Relaxed surfaces of HfVTe4 (P2/m)

Miller indices refer to the conventional cell with roughly a = 6.6 Å, b = 3.8 Å, c = 7.2 Å, beta = 90.4°. A slab's termination, or an adsorbate's site, needn't be the most stable one. Unless it was free, the lattice is the bulk crystal's, which may come from another functional.

A (001) slab (2 Hf, 8 Te and 2 V atoms, net moment 3 μB), relaxed in RPBE:
12
Lattice="3.8126 0 0 0 6.6705 0 0 0 25.2146" pbc="T T F"
Te 1.906 5.524 6.004
Te 0 2.336 6.084
Hf 0 0.029 7.819
V 1.906 3.365 7.82
Te 1.906 1.206 9.633
Te 0 4.395 9.556
Te 1.906 5.452 15.581
Te 0 2.263 15.659
V 1.906 3.293 17.395
Hf 0 6.629 17.396
Te 0 4.323 19.131
Te 1.906 1.135 19.211

A (001) slab with H added as an adsorbate (1 H, 4 Hf, 16 Te and 4 V atoms, net moment 6.4 μB), relaxed in RPBE with the first 16 atoms held:
25
Lattice="-7.6253 0 0 -3.8126 -6.6705 0 0 0 25.2146" pbc="T T F"
Te -7.625 -4.335 4.834
Te -3.813 -4.335 4.834
Te -5.719 -1.147 4.754
Te -1.906 -1.147 4.754
Hf -7.625 -6.641 6.569
Hf -3.813 -6.641 6.569
V -5.719 -3.305 6.57
V -1.906 -3.305 6.57
Te -7.625 -2.275 8.306
Te -3.813 -2.275 8.306
Te -9.532 -5.464 8.383
Te -5.719 -5.464 8.383
Te -5.719 -1.218 14.331
Te -1.906 -1.218 14.331
Te -7.625 -4.408 14.409
Te -3.813 -4.408 14.409
Hf -3.813 -6.662 16.139
Hf -3.813 -0.118 16.125
V -9.392 -3.348 16.156
V -5.858 -3.348 16.156
Te -3.813 -2.403 17.83
H -3.813 -5.687 17.868
Te -9.382 -5.492 18.002
Te -5.869 -5.492 18.002
Te -7.625 -2.261 17.953

A (001) slab with H added as an adsorbate (1 H, 4 Hf, 16 Te and 4 V atoms, net moment 6.2 μB), relaxed in RPBE with the first 16 atoms held:
25
Lattice="-7.6253 0 0 -3.8126 -6.6705 0 0 0 25.2146" pbc="T T F"
Te -7.625 -4.335 4.834
Te -3.813 -4.335 4.834
Te -5.719 -1.147 4.754
Te -1.906 -1.147 4.754
Hf -7.625 -6.641 6.569
Hf -3.813 -6.641 6.569
V -5.719 -3.305 6.57
V -1.906 -3.305 6.57
Te -7.625 -2.275 8.306
Te -3.813 -2.275 8.306
Te -9.532 -5.464 8.383
Te -5.719 -5.464 8.383
Te -5.719 -1.218 14.331
Te -1.906 -1.218 14.331
Te -7.625 -4.408 14.409
Te -3.813 -4.408 14.409
Hf -7.628 -6.657 16.111
V -5.6 -3.411 16.129
Hf -7.625 -0.053 16.139
V -2.008 -3.402 16.178
H -1.979 -2.534 17.741
Te -7.518 -2.362 17.88
Te -5.716 -5.581 17.961
Te -9.541 -5.549 17.97
Te -3.97 -2.285 17.972

A (001) slab with H added as an adsorbate (1 H, 4 Hf, 16 Te and 4 V atoms, net moment 6.5 μB), relaxed in RPBE with the first 16 atoms held:
25
Lattice="-7.6253 0 0 -3.8126 -6.6705 0 0 0 25.2146" pbc="T T F"
Te -7.625 -4.335 4.834
Te -3.813 -4.335 4.834
Te -5.719 -1.147 4.754
Te -1.906 -1.147 4.754
Hf -7.625 -6.641 6.569
Hf -3.813 -6.641 6.569
V -5.719 -3.305 6.57
V -1.906 -3.305 6.57
Te -7.625 -2.275 8.306
Te -3.813 -2.275 8.306
Te -9.532 -5.464 8.383
Te -5.719 -5.464 8.383
Te -5.719 -1.218 14.331
Te -1.906 -1.218 14.331
Te -7.625 -4.408 14.409
Te -3.813 -4.408 14.409
Hf -3.814 -6.657 16.123
Hf -3.797 -0.051 16.128
V -5.877 -3.375 16.162
V -9.367 -3.346 16.152
Te -3.83 -2.556 17.895
Te -5.735 -5.555 17.971
Te -9.545 -5.48 17.974
Te -7.602 -2.282 17.956
H -4.279 -0.768 17.999

A (001) slab with H added as an adsorbate (1 H, 4 Hf, 16 Te and 4 V atoms, net moment 5.1 μB), relaxed in RPBE with the first 16 atoms held:
25
Lattice="-7.6253 0 0 -3.8126 -6.6705 0 0 0 25.2146" pbc="T T F"
Te -7.625 -4.335 4.834
Te -3.813 -4.335 4.834
Te -5.719 -1.147 4.754
Te -1.906 -1.147 4.754
Hf -7.625 -6.641 6.569
Hf -3.813 -6.641 6.569
V -5.719 -3.305 6.57
V -1.906 -3.305 6.57
Te -7.625 -2.275 8.306
Te -3.813 -2.275 8.306
Te -9.532 -5.464 8.383
Te -5.719 -5.464 8.383
Te -5.719 -1.218 14.331
Te -1.906 -1.218 14.331
Te -7.625 -4.408 14.409
Te -3.813 -4.408 14.409
Hf -7.625 -6.631 16.111
V -5.421 -3.352 16.25
V -2.204 -3.352 16.25
Hf -7.625 -0.124 16.187
H -3.813 -3.906 16.809
Te -7.625 -2.407 17.829
Te -9.542 -5.497 17.978
Te -5.708 -5.497 17.978
Te -3.813 -2.066 18.11

A (001) slab with OH added as an adsorbate (1 H, 4 Hf, 1 O, 16 Te and 4 V atoms, net moment 6.8 μB), relaxed in RPBE with the first 16 atoms held:
26
Lattice="-7.6253 0 0 -3.8126 -6.6705 0 0 0 25.2146" pbc="T T F"
Te -7.625 -4.335 4.834
Te -3.813 -4.335 4.834
Te -5.719 -1.147 4.754
Te -1.906 -1.147 4.754
Hf -7.625 -6.641 6.569
Hf -3.813 -6.641 6.569
V -5.719 -3.305 6.57
V -1.906 -3.305 6.57
Te -7.625 -2.275 8.306
Te -3.813 -2.275 8.306
Te -9.532 -5.464 8.383
Te -5.719 -5.464 8.383
Te -5.719 -1.218 14.331
Te -1.906 -1.218 14.331
Te -7.625 -4.408 14.409
Te -3.813 -4.408 14.409
Hf -7.624 -6.549 16.133
Hf -7.625 -0.037 16.11
V -9.314 -3.471 16.195
V -5.938 -3.472 16.201
Te -3.817 -2.448 17.475
Te -9.531 -5.6 18.009
Te -5.716 -5.599 18.012
Te -7.625 -2.302 17.981
O -3.917 -2.485 19.502
H -3.036 -2.22 19.828

A (001) slab with OH added as an adsorbate (1 H, 4 Hf, 1 O, 16 Te and 4 V atoms, net moment 6.3 μB), relaxed in RPBE with the first 16 atoms held:
26
Lattice="-7.6253 0 0 -3.8126 -6.6705 0 0 0 25.2146" pbc="T T F"
Te -7.625 -4.335 4.834
Te -3.813 -4.335 4.834
Te -5.719 -1.147 4.754
Te -1.906 -1.147 4.754
Hf -7.625 -6.641 6.569
Hf -3.813 -6.641 6.569
V -5.719 -3.305 6.57
V -1.906 -3.305 6.57
Te -7.625 -2.275 8.306
Te -3.813 -2.275 8.306
Te -9.532 -5.464 8.383
Te -5.719 -5.464 8.383
Te -5.719 -1.218 14.331
Te -1.906 -1.218 14.331
Te -7.625 -4.408 14.409
Te -3.813 -4.408 14.409
V -9.531 -3.432 15.913
V -5.711 -3.35 16.128
Hf -7.704 -0.214 16.318
Hf -3.733 -0.197 16.306
O -1.885 -1.705 17.091
Te -9.533 -5.299 17.847
Te -5.717 -5.424 18.007
H -1.888 -1.792 18.069
Te -7.051 -2.154 18.392
Te -4.351 -2.153 18.376

A (001) slab (4 Hf, 16 Te and 4 V atoms, net moment 6 μB), relaxed in RPBE with the first 16 atoms held:
24
Lattice="-7.6253 0 0 -3.8126 -6.6705 0 0 0 25.2146" pbc="T T F"
Te -7.625 -4.335 4.834
Te -3.813 -4.335 4.834
Te -5.719 -1.147 4.754
Te -1.906 -1.147 4.754
Hf -7.625 -6.641 6.569
Hf -3.813 -6.641 6.569
V -5.719 -3.305 6.57
V -1.906 -3.305 6.57
Te -7.625 -2.275 8.306
Te -3.813 -2.275 8.306
Te -9.532 -5.464 8.383
Te -5.719 -5.464 8.383
Te -5.719 -1.218 14.331
Te -1.906 -1.218 14.331
Te -7.625 -4.408 14.409
Te -3.813 -4.408 14.409
V -9.438 -3.371 16.15
Hf -7.626 -0.004 16.131
V -5.813 -3.371 16.15
Hf -3.812 -0.072 16.161
Te -3.813 -2.375 17.846
Te -7.626 -2.316 17.916
Te -9.528 -5.531 17.96
Te -5.723 -5.529 17.962

A (001) slab (2 Hf, 8 Te and 2 V atoms, net moment 3 μB), relaxed in r2SCAN:
12
Lattice="3.8126 0 0 0 6.6705 0 0 0 25.1635" pbc="T T F"
Te 1.906 5.508 7.3
Te 0 2.313 7.378
Hf 0 0.009 9.074
V 1.906 3.34 9.096
Te 0 4.379 10.787
Te 1.906 1.162 10.857
Te 1.906 5.496 14.307
Te 0 2.279 14.376
V 1.906 3.318 16.067
Hf 0 6.65 16.089
Te 0 4.345 17.785
Te 1.906 1.15 17.863

A (001) slab with H added as an adsorbate (1 H, 4 Hf, 16 Te and 4 V atoms, net moment 7 μB), relaxed in r2SCAN with the first 12 atoms held:
25
Lattice="-7.6253 0 0 -3.8126 -6.6705 0 0 0 25.1635" pbc="T T F"
Te -7.625 -4.357 6.128
Te -3.813 -4.357 6.128
Te -5.719 -1.162 6.05
Te -1.906 -1.162 6.05
Hf -7.625 -6.662 7.824
Hf -3.813 -6.662 7.824
V -5.719 -3.33 7.846
V -1.906 -3.33 7.846
Te -7.625 -2.291 9.537
Te -3.813 -2.291 9.537
Te -9.532 -5.508 9.607
Te -5.719 -5.508 9.607
Te -7.625 -4.402 12.925
Te -5.71 -1.21 13.16
Te -1.915 -1.21 13.16
Te -3.813 -4.358 13.27
Hf -7.625 -6.441 14.796
V -9.293 -3.468 14.856
V -5.958 -3.468 14.856
Hf -7.625 -0.026 14.88
Te -3.813 -2.353 16.187
Te -7.625 -2.313 16.648
Te -9.516 -5.565 16.697
Te -5.735 -5.565 16.697
H -3.813 -2.315 17.861

A (001) slab with H added as an adsorbate (1 H, 4 Hf, 16 Te and 4 V atoms, net moment 6.9 μB), relaxed in r2SCAN with the first 12 atoms held:
25
Lattice="-7.6253 0 0 -3.8126 -6.6705 0 0 0 25.1635" pbc="T T F"
Te -7.625 -4.357 6.128
Te -3.813 -4.357 6.128
Te -5.719 -1.162 6.05
Te -1.906 -1.162 6.05
Hf -7.625 -6.662 7.824
Hf -3.813 -6.662 7.824
V -5.719 -3.33 7.846
V -1.906 -3.33 7.846
Te -7.625 -2.291 9.537
Te -3.813 -2.291 9.537
Te -9.532 -5.508 9.607
Te -5.719 -5.508 9.607
Te -3.825 -4.383 13.009
Te -5.722 -1.168 13.096
Te -1.937 -1.142 13.087
Te -7.644 -4.282 13.271
Hf -7.638 -6.635 14.849
Hf -3.798 -6.574 14.785
V -5.54 -3.358 14.83
V -2.119 -3.337 14.843
H -6.582 -3.433 16.429
Te -9.557 -5.486 16.64
Te -7.85 -2.199 16.594
Te -3.838 -2.24 16.63
Te -5.683 -5.56 16.666

A (001) slab with H added as an adsorbate (1 H, 4 Hf, 16 Te and 4 V atoms, net moment 6.8 μB), relaxed in r2SCAN with the first 12 atoms held:
25
Lattice="-7.6253 0 0 -3.8126 -6.6705 0 0 0 25.1635" pbc="T T F"
Te -7.625 -4.357 6.128
Te -3.813 -4.357 6.128
Te -5.719 -1.162 6.05
Te -1.906 -1.162 6.05
Hf -7.625 -6.662 7.824
Hf -3.813 -6.662 7.824
V -5.719 -3.33 7.846
V -1.906 -3.33 7.846
Te -7.625 -2.291 9.537
Te -3.813 -2.291 9.537
Te -9.532 -5.508 9.607
Te -5.719 -5.508 9.607
Te -3.813 -4.409 12.782
Te -5.695 -1.189 13.191
Te -1.93 -1.189 13.191
Te -7.625 -4.284 13.444
Hf -3.813 -6.383 14.818
V -5.353 -3.502 14.89
V -2.272 -3.502 14.89
Hf -3.813 -0.059 14.951
H -3.813 -4.371 15.332
Te -7.625 -2.373 16.085
Te -9.527 -5.578 16.765
Te -5.724 -5.578 16.765
Te -3.813 -2.25 16.763

A (001) slab with N added as an adsorbate (4 Hf, 1 N, 16 Te and 4 V atoms, net moment 5.1 μB), relaxed in r2SCAN with the first 12 atoms held:
25
Lattice="-7.6253 0 0 -3.8126 -6.6705 0 0 0 25.1635" pbc="T T F"
Te -7.625 -4.357 6.128
Te -3.813 -4.357 6.128
Te -5.719 -1.162 6.05
Te -1.906 -1.162 6.05
Hf -7.625 -6.662 7.824
Hf -3.813 -6.662 7.824
V -5.719 -3.33 7.846
V -1.906 -3.33 7.846
Te -7.625 -2.291 9.537
Te -3.813 -2.291 9.537
Te -9.532 -5.508 9.607
Te -5.719 -5.508 9.607
Te -3.813 -4.698 12.693
Te -7.625 -4.581 13.428
Te -5.726 -1.399 13.371
Te -1.899 -1.399 13.371
N -3.813 -4.311 14.773
Hf -3.813 -6.531 14.977
V -9.678 -3.65 14.999
V -5.573 -3.65 14.999
Hf -3.813 -0.234 15.123
Te -7.625 -2.44 16.572
Te -9.496 -5.719 16.923
Te -5.755 -5.719 16.923
Te -3.813 -2.433 16.922

A (001) slab with N added as an adsorbate (4 Hf, 1 N, 16 Te and 4 V atoms, net moment 5 μB), relaxed in r2SCAN with the first 12 atoms held:
25
Lattice="-7.6253 0 0 -3.8126 -6.6705 0 0 0 25.1635" pbc="T T F"
Te -7.625 -4.357 6.128
Te -3.813 -4.357 6.128
Te -5.719 -1.162 6.05
Te -1.906 -1.162 6.05
Hf -7.625 -6.662 7.824
Hf -3.813 -6.662 7.824
V -5.719 -3.33 7.846
V -1.906 -3.33 7.846
Te -7.625 -2.291 9.537
Te -3.813 -2.291 9.537
Te -9.532 -5.508 9.607
Te -5.719 -5.508 9.607
Te -7.714 -4.416 13.028
Te -3.724 -4.416 13.028
Te -1.906 -1.168 13.213
Te -5.719 -1.097 13.353
V -5.719 -3.702 14.582
V -9.532 -3.364 14.9
Hf -7.457 -6.478 15.089
Hf -3.981 -6.478 15.089
N -5.719 -5.214 15.614
Te -7.475 -2.396 16.396
Te -3.963 -2.396 16.396
Te -9.532 -5.446 16.77
Te -5.719 -6.122 17.469

A (001) slab (4 Hf, 16 Te and 4 V atoms, net moment 6 μB), relaxed in r2SCAN with the first 12 atoms held:
24
Lattice="-7.6253 0 0 -3.8126 -6.6705 0 0 0 25.1635" pbc="T T F"
Te -7.625 -4.357 6.128
Te -3.813 -4.357 6.128
Te -5.719 -1.162 6.05
Te -1.906 -1.162 6.05
Hf -7.625 -6.662 7.824
Hf -3.813 -6.662 7.824
V -5.719 -3.33 7.846
V -1.906 -3.33 7.846
Te -7.625 -2.291 9.537
Te -3.813 -2.291 9.537
Te -9.532 -5.508 9.607
Te -5.719 -5.508 9.607
Te -5.719 -1.182 13.028
Te -1.906 -1.183 13.028
Te -7.625 -4.398 13.104
Te -3.813 -4.398 13.104
V -9.532 -3.361 14.79
V -5.719 -3.36 14.791
Hf -7.625 -0.03 14.81
Hf -3.813 -0.03 14.81
Te -7.626 -2.334 16.508
Te -3.812 -2.334 16.508
Te -9.532 -5.532 16.584
Te -5.719 -5.532 16.583
